Relaxed structures from a DFT study of interstitial Fe in SiC (P63mc); 4H polytype, neutral

They can include metastable forms, forms that only their symmetry keeps from distorting, and reference structures, such as a clean host or a free molecule. Many lattices were held, and may come from another functional.

A supercell with the defect (36 C, 1 Fe and 36 Si atoms, net moment 2 μB), relaxed in r2SCAN:
73
Lattice="9.228 0 0 4.614 7.9917 0 0 0 10.0714" pbc="T T T"
Si 4.603 2.658 0.002
Si 9.225 5.326 0.007
Si 12.296 5.324 0.004
Si 10.758 7.987 0.004
Fe 1.463 0.845 1.3
C 6.164 0 1.889
C 4.617 2.666 1.885
C 7.666 2.678 1.885
C 10.762 2.771 1.923
C 3.082 5.338 1.889
C 6.151 5.301 1.885
C 9.233 5.331 1.892
C 7.781 7.934 1.924
C 13.773 7.953 1.913
Si 6.147 1.772 2.52
Si 4.608 4.438 2.52
Si 7.696 4.444 2.519
Si 10.774 4.468 2.525
Si 9.257 7.096 2.525
Si 12.291 7.096 2.529
Si 3.113 1.797 2.554
Si 9.178 1.871 2.584
Si 6.209 7.014 2.584
C 3.076 1.776 4.425
C 6.15 1.775 4.414
C 9.22 1.785 4.441
C 4.612 4.439 4.414
C 7.692 4.442 4.413
C 10.768 4.455 4.413
C 6.155 7.093 4.44
C 9.242 7.098 4.413
C 12.3 7.101 4.415
Si 4.615 2.664 5.042
Si 7.68 2.671 5.048
Si 10.767 2.681 5.03
Si 6.153 5.316 5.048
Si 9.233 5.331 5.039
Si 12.301 5.33 5.038
Si 7.705 7.985 5.03
Si 10.766 7.989 5.038
Si 13.835 7.988 5.029
C 4.613 2.664 6.924
C 7.682 2.668 6.926
C 10.764 2.673 6.906
C 6.151 5.32 6.926
C 9.226 5.327 6.923
C 12.301 5.327 6.919
C 7.697 7.986 6.906
C 10.763 7.99 6.919
C 13.837 7.989 6.91
Si 1.545 0.892 7.513
Si 4.612 0.887 7.546
Si 7.681 0.89 7.537
Si 3.074 3.552 7.546
Si 9.224 3.552 7.547
Si 4.611 6.208 7.537
Si 7.688 6.213 7.547
Si 6.147 3.549 7.563
Si 10.763 6.215 7.553
C 1.526 0.882 9.335
C 4.617 0.888 9.439
C 7.66 0.892 9.425
C 3.078 3.555 9.439
C 9.213 3.558 9.439
C 4.603 6.189 9.426
C 7.687 6.2 9.439
C 10.761 6.213 9.448
C 6.145 3.548 9.453
Si 10.76 2.711 10.038
Si 7.727 7.963 10.038
Si 13.787 7.96 9.957
Si 7.686 2.662 10.07
Si 6.147 5.326 10.07

A supercell with the defect (128 C, 1 Fe and 128 Si atoms, net moment 2 μB), relaxed in r2SCAN:
257
Lattice="12.304 0 0 6.152 10.6556 0 0 0 20.1428" pbc="T T T"
Si 4.604 2.658 0
Si 7.684 2.662 -0.001
Si 6.148 5.323 -0.001
Si 9.225 5.326 -0.001
Si 12.298 5.333 0.005
Si 15.378 5.332 0.004
Si 10.768 7.984 0.005
Si 13.839 7.99 0.003
Si 16.907 7.979 0
Si 12.306 10.651 0.005
Si 15.364 10.652 0.001
Fe 1.487 0.857 1.299
C 9.227 0 1.889
C 4.622 2.668 1.886
C 7.686 2.664 1.888
C 10.739 2.682 1.885
C 13.822 2.787 1.919
C 6.151 5.324 1.888
C 9.227 5.327 1.887
C 12.302 5.341 1.893
C 15.389 5.347 1.891
C 4.613 7.99 1.889
C 7.693 7.96 1.885
C 10.778 7.982 1.893
C 13.845 7.993 1.892
C 9.329 10.578 1.923
C 18.383 10.612 1.901
C 12.326 10.653 1.892
Si 6.157 1.773 2.521
Si 9.219 1.776 2.52
Si 4.614 4.446 2.521
Si 7.69 4.44 2.519
Si 10.764 4.455 2.521
Si 13.849 4.482 2.533
Si 6.149 7.097 2.52
Si 9.24 7.095 2.521
Si 12.309 7.106 2.523
Si 15.386 7.111 2.522
Si 10.807 9.751 2.534
Si 13.851 9.769 2.522
Si 16.902 9.757 2.533
Si 3.114 1.794 2.553
Si 12.257 1.87 2.583
Si 7.749 9.682 2.582
C 3.081 1.78 4.429
C 6.155 1.777 4.416
C 9.231 1.779 4.416
C 12.3 1.787 4.444
C 4.616 4.443 4.416
C 7.693 4.442 4.414
C 10.77 4.445 4.417
C 13.847 4.461 4.426
C 6.156 7.106 4.416
C 9.234 7.106 4.417
C 12.311 7.108 4.417
C 15.386 7.109 4.417
C 7.698 9.76 4.443
C 10.787 9.762 4.427
C 13.85 9.77 4.417
C 16.916 9.767 4.422
Si -0.002 -0.001 5.04
Si 6.161 0 5.045
Si 9.229 0.002 5.043
Si 4.62 2.668 5.045
Si 7.691 2.666 5.039
Si 13.847 2.679 5.041
Si 3.08 5.335 5.044
Si 6.154 5.328 5.039
Si 9.23 5.329 5.04
Si 12.308 5.335 5.044
Si 4.617 7.992 5.043
Si 10.774 7.991 5.045
Si 13.847 7.995 5.04
Si 9.244 10.653 5.041
Si 10.759 2.673 5.054
Si 7.695 7.982 5.053
C 0.001 0.001 6.927
C 3.081 0 6.928
C 6.157 0.002 6.93
C 9.23 0.002 6.929
C 1.541 2.668 6.928
C 4.617 2.666 6.93
C 7.691 2.665 6.926
C 10.764 2.667 6.934
C 3.08 5.331 6.93
C 6.154 5.328 6.926
C 9.229 5.328 6.927
C 12.304 5.33 6.93
C 4.617 7.992 6.929
C 7.692 7.988 6.934
C 10.768 7.99 6.93
C 13.845 7.993 6.927
Si 1.54 0.889 7.554
Si 4.617 0.888 7.558
Si 7.692 0.889 7.559
Si 10.767 0.888 7.559
Si 3.078 3.554 7.558
Si 6.153 3.552 7.558
Si 9.226 3.553 7.56
Si 12.305 3.554 7.559
Si 4.616 6.216 7.559
Si 7.69 6.213 7.56
Si 10.766 6.215 7.56
Si 13.843 6.217 7.558
Si 6.153 8.88 7.559
Si 9.23 8.879 7.559
Si 12.306 8.88 7.558
Si 15.381 8.88 7.557
C 1.537 0.887 9.447
C 4.613 0.887 9.45
C 3.075 3.551 9.45
C 6.151 3.551 9.45
C 13.841 6.215 9.45
C 6.151 8.878 9.45
C 12.303 8.878 9.45
C 15.379 8.879 9.449
C 7.689 0.888 9.451
C 10.765 0.887 9.45
C 9.226 3.551 9.451
C 12.303 3.551 9.45
C 4.614 6.214 9.45
C 7.689 6.213 9.451
C 10.764 6.214 9.451
C 9.227 8.878 9.45
Si 0 0 10.071
Si 3.076 0 10.071
Si 6.152 0 10.072
Si 9.228 0 10.072
Si 1.538 2.664 10.071
Si 4.614 2.664 10.072
Si 7.689 2.664 10.074
Si 10.765 2.664 10.072
Si 3.076 5.328 10.071
Si 6.152 5.327 10.074
Si 9.227 5.327 10.074
Si 12.303 5.328 10.072
Si 4.614 7.991 10.072
Si 7.69 7.991 10.072
Si 10.766 7.991 10.072
Si 13.842 7.991 10.071
C 0 0 11.956
C 3.076 0 11.957
C 6.152 0 11.957
C 9.227 0 11.958
C 1.538 2.664 11.956
C 4.614 2.664 11.958
C 7.689 2.664 11.959
C 10.765 2.664 11.958
C 3.076 5.328 11.957
C 6.152 5.327 11.959
C 9.227 5.327 11.959
C 12.303 5.328 11.957
C 4.614 7.991 11.957
C 7.69 7.991 11.958
C 10.766 7.991 11.957
C 13.842 7.991 11.957
Si 3.077 1.777 12.586
Si 6.153 1.776 12.588
Si 9.228 1.777 12.588
Si 12.304 1.777 12.585
Si 4.614 4.441 12.588
Si 7.69 4.44 12.59
Si 10.767 4.441 12.588
Si 13.842 4.442 12.585
Si 6.152 7.104 12.588
Si 9.229 7.104 12.588
Si 12.305 7.104 12.587
Si 15.38 7.104 12.587
Si 7.691 9.768 12.585
Si 10.768 9.767 12.585
Si 13.842 9.768 12.587
Si 16.918 9.768 12.585
C 3.078 1.778 14.477
C 6.153 1.777 14.481
C 9.228 1.777 14.48
C 12.304 1.778 14.476
C 4.615 4.442 14.481
C 7.691 4.441 14.483
C 10.767 4.443 14.479
C 13.843 4.445 14.475
C 6.152 7.104 14.48
C 9.23 7.104 14.48
C 12.305 7.105 14.479
C 15.379 7.105 14.478
C 7.691 9.768 14.477
C 10.77 9.767 14.476
C 13.842 9.768 14.478
C 16.917 9.768 14.476
Si 6.153 -0.001 15.102
Si 12.302 -0.001 15.095
Si 4.614 2.664 15.101
Si 7.689 2.664 15.105
Si 10.765 2.666 15.098
Si 13.842 2.669 15.094
Si 6.151 5.328 15.105
Si 9.228 5.328 15.104
Si 12.304 5.33 15.102
Si 15.379 5.329 15.102
Si 7.691 7.991 15.098
Si 10.767 7.992 15.102
Si 13.841 7.992 15.104
Si 16.915 7.991 15.099
Si 9.232 10.654 15.095
Si 15.378 10.654 15.099
C 4.613 2.664 16.988
C 7.688 2.663 16.992
C 10.762 2.666 16.983
C 13.841 2.671 16.975
C 6.15 5.327 16.992
C 9.227 5.327 16.992
C 12.302 5.329 16.989
C 15.378 5.329 16.989
C 7.69 7.988 16.983
C 10.766 7.99 16.989
C 13.84 7.991 16.992
C 16.912 7.988 16.985
C 9.233 10.652 16.975
C 12.304 10.653 16.989
C 15.374 10.653 16.985
C 18.452 10.654 16.98
Si 1.544 0.891 17.59
Si 4.614 0.887 17.613
Si 7.686 0.886 17.622
Si 10.755 0.89 17.602
Si 6.149 3.55 17.624
Si 3.075 3.552 17.613
Si 9.224 3.551 17.622
Si 12.298 3.552 17.612
Si 4.61 6.213 17.622
Si 7.687 6.213 17.622
Si 10.764 6.215 17.623
Si 13.839 6.214 17.623
Si 6.149 8.869 17.602
Si 9.226 8.875 17.613
Si 12.301 8.878 17.624
Si 15.377 8.878 17.621
C 1.514 0.876 19.423
C 4.622 0.887 19.508
C 7.682 0.885 19.516
C 10.729 0.893 19.494
C 6.144 3.547 19.518
C 9.221 3.549 19.516
C 3.08 3.558 19.507
C 12.284 3.562 19.505
C 4.608 6.209 19.516
C 7.685 6.211 19.516
C 10.761 6.213 19.518
C 13.837 6.213 19.519
C 6.138 8.844 19.493
C 9.227 8.858 19.506
C 12.3 8.876 19.519
C 15.375 8.876 19.517
Si 18.383 10.613 20.037
Si 10.759 2.664 20.139
Si 13.835 2.729 20.115
Si 7.687 7.986 20.139
Si 9.281 10.617 20.119

A supercell with the defect (36 C, 1 Fe and 36 Si atoms, net moment 2 μB), relaxed in HSE06 with r2SCAN's correction to the forces for the k-mesh:
73
Lattice="9.2062 0 0 4.6031 7.9728 0 0 0 10.0483" pbc="T T T"
Si 4.592 2.651 0.002
Si 7.667 2.654 0
Si 6.132 5.313 -0.001
Si 9.202 5.312 0.007
Si 12.266 5.31 0.004
Si 10.732 7.967 0.004
Fe 1.449 0.836 1.302
C 6.151 0.001 1.885
C 4.609 2.66 1.882
C 7.649 2.672 1.882
C 10.741 2.761 1.92
C 3.076 5.325 1.885
C 6.139 5.287 1.882
C 9.213 5.318 1.887
C 7.764 7.92 1.921
C 13.741 7.936 1.913
Si 3.11 1.795 2.549
Si 6.136 1.77 2.515
Si 4.601 4.429 2.515
Si 7.682 4.436 2.514
Si 10.753 4.46 2.519
Si 9.24 7.082 2.519
Si 12.263 7.081 2.524
Si 9.158 1.87 2.581
Si 6.2 6.997 2.581
C 3.077 1.778 4.417
C 6.144 1.778 4.405
C 9.205 1.789 4.433
C 4.61 4.435 4.405
C 7.682 4.438 4.404
C 10.75 4.451 4.403
C 6.149 7.082 4.433
C 9.228 7.088 4.403
C 12.278 7.091 4.405
Si 6.142 0.001 5.027
Si 9.204 0 5.018
Si 4.608 2.662 5.031
Si 7.666 2.669 5.038
Si 10.747 2.679 5.018
Si 6.143 5.307 5.038
Si 9.216 5.322 5.028
Si 12.277 5.321 5.027
Si 7.692 7.97 5.018
C 4.605 2.658 6.91
C 7.666 2.662 6.911
C 10.742 2.668 6.89
C 3.068 5.315 6.904
C 6.139 5.308 6.911
C 9.206 5.315 6.908
C 7.682 7.967 6.89
C 10.74 7.971 6.904
C 13.806 7.971 6.894
Si 1.541 0.888 7.493
Si 4.601 0.883 7.53
Si 7.663 0.886 7.52
Si 3.066 3.542 7.53
Si 6.132 3.539 7.548
Si 9.203 3.541 7.531
Si 4.6 6.192 7.52
Si 7.67 6.197 7.531
Si 10.738 6.198 7.536
C 1.524 0.878 9.31
C 4.603 0.882 9.418
C 7.639 0.886 9.403
C 3.067 3.543 9.418
C 6.126 3.536 9.433
C 9.187 3.544 9.418
C 4.588 6.17 9.404
C 7.665 6.181 9.418
C 10.732 6.194 9.427
Si 13.757 7.942 9.931
Si 10.734 2.699 10.013
Si 7.704 7.946 10.013

A supercell with the defect (36 C, 1 Fe and 36 Si atoms, net moment 2 μB), relaxed in PBEsol with r2SCAN's correction to the forces for the k-mesh:
73
Lattice="9.2371 0 0 4.6185 7.9995 0 0 0 10.0796" pbc="T T T"
Si 4.616 2.667 0
Si 7.701 2.663 0.002
Si 6.155 5.34 0.003
Si 9.236 5.334 0.002
Si 12.312 5.336 0.002
Si 10.775 7.997 0.006
Fe 1.53 0.974 1.304
C 4.649 2.681 1.888
C 7.682 2.673 1.887
C 10.811 2.734 1.939
C 6.158 5.322 1.888
C 9.234 5.325 1.886
C 12.308 5.321 1.887
C 13.777 7.929 1.928
C 7.753 7.966 1.926
C 10.767 7.994 1.892
Si 6.165 1.77 2.523
Si 7.701 4.448 2.523
Si 4.618 4.452 2.522
Si 10.773 4.461 2.528
Si 9.242 7.098 2.519
Si 12.291 7.09 2.524
Si 3.186 1.807 2.6
Si 9.137 1.763 2.577
Si 6.142 7.052 2.575
C 6.165 1.78 4.418
C 9.234 1.784 4.44
C 7.703 4.449 4.418
C 4.624 4.451 4.418
C 10.782 4.456 4.416
C 6.162 7.113 4.44
C 9.25 7.109 4.41
C 12.308 7.107 4.412
C 3.099 1.784 4.455
Si 10.779 2.678 5.033
Si 9.241 5.337 5.04
Si 12.316 5.337 5.042
Si 7.713 7.992 5.037
Si 10.777 7.997 5.04
Si 13.842 7.992 5.033
Si 4.634 2.675 5.057
Si 7.692 2.673 5.052
Si 6.16 5.331 5.051
C 6.157 -0.001 6.927
C 4.626 2.67 6.935
C 7.693 2.668 6.934
C 10.777 2.67 6.915
C 3.079 5.334 6.925
C 6.159 5.329 6.934
C 9.238 5.334 6.924
C 7.706 7.993 6.913
C 13.844 7.992 6.91
Si 1.534 0.875 7.515
Si 3.081 3.556 7.546
Si 9.232 3.555 7.545
Si 4.618 0.888 7.553
Si 7.693 0.885 7.554
Si 6.157 3.555 7.575
Si 4.615 6.219 7.554
Si 7.696 6.218 7.554
Si 10.774 6.22 7.558
C 1.554 0.878 9.337
C 4.63 0.892 9.447
C 7.681 0.89 9.446
C 3.087 3.566 9.437
C 9.219 3.565 9.438
C 4.611 6.214 9.447
C 7.695 6.207 9.448
C 6.154 3.554 9.465
C 10.77 6.219 9.455
Si 10.771 2.699 9.968
Si 7.73 7.985 10.018
Si 13.815 7.985 10.047
